Relaxed surfaces of MgAl3Pd4 (I4/mmm)

Miller indices refer to the conventional cell with roughly a = 4.3 Å, c = 12.3 Å. A slab's termination, or an adsorbate's site, needn't be the most stable one. Unless it was free, the lattice is the bulk crystal's, which may come from another functional.

A (114) slab (15 Al, 5 Mg and 20 Pd atoms), relaxed in r2SCAN:
40
Lattice="6.1295 0 0 3.0648 8.7063 0 0 0 23.1093" pbc="T T F"
Mg 6.13 2.248 6.957
Al 3.065 6.623 7.224
Al 6.13 6.576 7.224
Pd 1.552 0.003 7.297
Pd 4.578 0.003 7.297
Al 3.065 2.231 7.257
Pd 1.584 4.474 7.349
Pd 4.546 4.474 7.349
Al 6.13 0.066 9.332
Al 6.13 4.434 9.343
Mg 3.065 0.079 9.4
Pd 1.486 2.283 9.427
Pd 4.643 2.283 9.427
Al 3.065 4.412 9.384
Pd 4.607 6.56 9.423
Pd 7.652 6.56 9.423
Al 3.065 2.276 11.528
Pd 4.593 4.391 11.516
Pd 7.666 4.391 11.516
Pd 1.528 0.151 11.593
Pd 4.601 0.151 11.593
Al 6.13 2.266 11.582
Mg 3.065 6.624 11.555
Al 6.13 6.624 11.555
Al 6.13 0.13 13.725
Pd 1.578 2.259 13.682
Pd 4.551 2.259 13.682
Mg 6.13 4.463 13.71
Pd 4.607 6.688 13.686
Pd 7.652 6.688 13.686
Al 3.065 0.108 13.766
Al 3.065 4.476 13.777
Pd 1.481 0.068 15.761
Pd 4.648 0.068 15.761
Pd 4.616 4.539 15.812
Pd 7.643 4.539 15.812
Al 6.13 2.311 15.852
Al 3.065 6.625 15.886
Al 6.13 6.672 15.885
Mg 3.065 2.294 16.153

A (100) slab (15 Al, 5 Mg and 20 Pd atoms), relaxed in r2SCAN:
40
Lattice="4.3342 0 0 0 12.3659 0 0 0 22.9885" pbc="T T F"
Mg 0 0 6.963
Al 0 3.143 7.153
Pd 2.167 4.651 7.247
Al 0 6.183 7.199
Pd 2.167 7.715 7.247
Al 0 9.223 7.153
Pd 2.167 1.71 7.312
Pd 2.167 10.656 7.312
Al 2.167 0 9.225
Pd 0 1.58 9.348
Al 2.167 3.109 9.336
Mg 2.167 6.183 9.347
Al 2.167 9.257 9.336
Pd 0 10.785 9.348
Pd 0 4.574 9.402
Pd 0 7.791 9.402
Mg 0 0 11.494
Pd 2.167 1.564 11.494
Al 0 3.059 11.494
Pd 2.167 4.557 11.494
Al 0 6.183 11.494
Pd 2.167 7.809 11.494
Al 0 9.307 11.494
Pd 2.167 10.802 11.494
Pd 0 1.58 13.641
Pd 0 4.574 13.586
Mg 2.167 6.183 13.641
Pd 0 7.791 13.586
Pd 0 10.785 13.641
Al 2.167 3.109 13.652
Al 2.167 9.257 13.652
Al 2.167 0 13.763
Pd 2.167 1.71 15.676
Pd 2.167 4.651 15.741
Pd 2.167 7.715 15.741
Pd 2.167 10.656 15.676
Al 0 3.143 15.836
Al 0 6.183 15.79
Al 0 9.223 15.836
Mg 0 0 16.025

A (101) slab (18 Al, 6 Mg and 24 Pd atoms), relaxed in r2SCAN:
48
Lattice="4.3342 0 0 0 13.1034 0 0 0 26.5908" pbc="T T F"
Mg 0 0.04 7.204
Pd 2.167 1.564 7.91
Pd 0 8.142 7.986
Al 0 2.978 8.152
Al 2.167 9.501 8.229
Pd 2.167 4.338 8.732
Pd 0 10.908 8.711
Al 0 5.831 9.144
Al 2.167 12.363 9.136
Pd 2.167 7.266 9.687
Pd 0 0.77 9.766
Al 2.167 2.229 10.271
Al 0 8.743 10.306
Pd 0 3.594 10.727
Pd 2.167 10.134 10.775
Mg 2.167 5.109 11.238
Mg 0 11.663 11.247
Pd 2.167 0.088 11.755
Pd 0 6.615 11.795
Al 2.167 8.021 12.246
Al 0 1.493 12.287
Pd 2.167 2.888 12.782
Pd 0 9.449 12.798
Al 0 4.382 13.286
Al 2.167 10.973 13.305
Pd 2.167 5.905 13.793
Pd 0 12.466 13.809
Al 2.167 0.757 14.304
Al 0 7.333 14.345
Pd 0 2.163 14.836
Pd 2.167 8.739 14.796
Mg 2.167 3.691 15.344
Mg 0 10.246 15.353
Pd 0 5.221 15.815
Pd 2.167 11.76 15.864
Al 0 0.022 16.32
Al 2.167 6.611 16.285
Pd 2.167 1.481 16.825
Pd 0 8.088 16.904
Al 2.167 9.523 17.446
Al 0 2.992 17.455
Pd 2.167 4.447 17.879
Pd 0 11.017 17.858
Al 0 5.853 18.362
Al 2.167 12.376 18.439
Pd 2.167 7.212 18.605
Pd 0 0.687 18.681
Mg 2.167 2.211 19.387

A (116) slab (36 Al, 12 Mg and 48 Pd atoms), relaxed in r2SCAN:
96
Lattice="6.1295 0 0 0 22.1598 0 0 0 24.5814" pbc="T T F"
Mg 3.065 3.617 7.079
Al 0 3.77 7.348
Pd 1.52 5.737 7.733
Pd 4.609 5.737 7.733
Pd 1.533 16.742 7.789
Pd 4.597 16.742 7.789
Al 0 7.813 8.04
Al 3.065 7.811 8.006
Al 3.065 18.748 8.112
Al 0 18.759 8.112
Pd 1.546 9.82 8.528
Pd 4.583 9.82 8.528
Mg 0 0.821 8.577
Mg 0 12.037 8.599
Pd 1.548 20.773 8.578
Pd 4.582 20.773 8.578
Al 3.065 0.76 8.932
Al 3.065 11.949 8.92
Pd 1.565 2.963 9.244
Pd 4.564 2.963 9.244
Pd 1.591 14.089 9.397
Pd 4.538 14.089 9.397
Al 3.065 5.145 9.691
Al 0 5.186 9.726
Al 0 16.162 9.699
Al 3.065 16.185 9.719
Pd 1.559 7.271 10.168
Pd 4.57 7.271 10.168
Pd 1.548 18.279 10.246
Pd 4.581 18.279 10.246
Al 0 9.441 10.529
Mg 3.065 9.462 10.6
Al 0 20.483 10.59
Mg 3.065 20.487 10.67
Pd 1.488 0.512 11.08
Pd 4.641 0.512 11.08
Pd 1.482 11.602 11.083
Pd 4.647 11.602 11.083
Al 0 2.618 11.343
Al 3.065 2.581 11.404
Al 0 13.731 11.363
Al 3.065 13.688 11.44
Pd 1.525 4.685 11.74
Pd 4.604 4.685 11.74
Pd 1.519 15.804 11.855
Pd 4.611 15.804 11.855
Mg 0 6.887 12.251
Al 3.065 6.897 12.256
Mg 0 17.994 12.33
Al 3.065 17.984 12.325
Pd 1.519 9.077 12.727
Pd 4.611 9.077 12.727
Pd 1.525 20.196 12.841
Pd 4.604 20.196 12.841
Al 3.065 11.193 13.141
Al 0 0.103 13.238
Al 3.065 0.141 13.177
Al 0 11.15 13.218
Pd 1.488 2.21 13.501
Pd 4.641 2.21 13.501
Pd 1.482 13.279 13.498
Pd 4.647 13.279 13.498
Mg 3.065 4.394 13.912
Al 0 4.398 13.991
Mg 3.065 15.419 13.981
Al 0 15.44 14.052
Pd 1.548 6.602 14.336
Pd 4.581 6.602 14.336
Pd 1.559 17.609 14.413
Pd 4.57 17.609 14.413
Al 0 8.719 14.882
Al 3.065 8.696 14.862
Al 0 19.695 14.856
Al 3.065 19.736 14.89
Pd 1.591 10.792 15.185
Pd 4.538 10.792 15.185
Pd 1.565 21.918 15.338
Pd 4.564 21.918 15.338
Al 3.065 1.961 15.65
Al 3.065 12.932 15.662
Mg 0 1.9 16.005
Pd 1.548 4.108 16.004
Pd 4.582 4.108 16.004
Mg 0 12.844 15.982
Pd 1.546 15.061 16.053
Pd 4.583 15.061 16.053
Al 0 6.122 16.469
Al 3.065 6.133 16.469
Al 0 17.068 16.541
Al 3.065 17.07 16.575
Pd 1.533 8.139 16.793
Pd 4.597 8.139 16.793
Pd 1.52 19.144 16.849
Pd 4.609 19.144 16.849
Al 0 21.11 17.234
Mg 3.065 21.264 17.502
